Relaxed structures from a DFT study of gaseous Ga(iPr)2; name: diisopropylgallium

They can include metastable forms and fragments. An ion may have rearranged or come apart. Learned potentials proposed many of the starting structures.

The neutral form of Ga(iPr)2 (6 C, 1 Ga and 14 H atoms, doublet), relaxed in ωB97X-D3(BJ):
21
pbc="F F F"
Ga -0.681 -0.846 -0.422
C 0.627 1.532 -1.456
C 0.778 0.006 -1.531
C 0.859 -0.493 -2.974
H 0.63 1.902 -0.418
H -0.314 1.87 -1.924
H 1.449 2.043 -1.991
H 1.708 -0.278 -1.001
H -0.065 -0.262 -3.53
H 1.696 -0.019 -3.52
H 1.003 -1.584 -3.024
C -1.948 -0.863 2.299
C -0.89 -0.144 1.462
C 0.485 -0.147 2.145
H -2.942 -0.829 1.824
H -1.693 -1.927 2.44
H -2.043 -0.414 3.305
H -1.203 0.908 1.315
H 0.874 -1.173 2.269
H 1.237 0.423 1.575
H 0.432 0.297 3.156

The cation of Ga(iPr)2 (6 C, 1 Ga and 14 H atoms, charge +1, singlet), relaxed in ωB97X-D3(BJ):
21
pbc="F F F"
Ga -0.005 -0.006 -0.002
C 1.702 1.354 -1.867
C 0.958 0.018 -1.691
C 0.006 -0.299 -2.858
H 2.413 1.558 -1.051
H 1.008 2.206 -1.945
H 2.282 1.323 -2.804
H 1.697 -0.799 -1.594
H -0.768 0.475 -2.98
H 0.583 -0.332 -3.796
H -0.494 -1.275 -2.749
C -1.678 -1.379 1.881
C -0.968 -0.027 1.686
C -0.024 0.331 2.848
H -2.383 -1.613 1.067
H -0.962 -2.212 1.97
H -2.258 -1.349 2.817
H -1.727 0.769 1.577
H 0.769 -0.423 2.982
H 0.452 1.316 2.724
H -0.602 0.363 3.785

The anion of Ga(iPr)2 (6 C, 1 Ga and 14 H atoms, charge -1, singlet), relaxed in ωB97X-D3(BJ):
21
pbc="F F F"
Ga -0.858 -1.085 -0.534
C 0.466 1.5 -1.377
C 0.723 -0.007 -1.428
C 0.974 -0.468 -2.863
H 0.434 1.876 -0.34
H -0.509 1.756 -1.838
H 1.232 2.095 -1.922
H 1.629 -0.231 -0.826
H 0.074 -0.314 -3.49
H 1.812 0.071 -3.36
H 1.196 -1.549 -2.909
C -1.92 -0.708 2.274
C -0.841 -0.14 1.354
C 0.54 -0.246 2.004
H -2.927 -0.604 1.831
H -1.768 -1.792 2.438
H -1.943 -0.228 3.278
H -1.064 0.932 1.172
H 0.874 -1.302 2.067
H 1.308 0.295 1.426
H 0.568 0.149 3.044
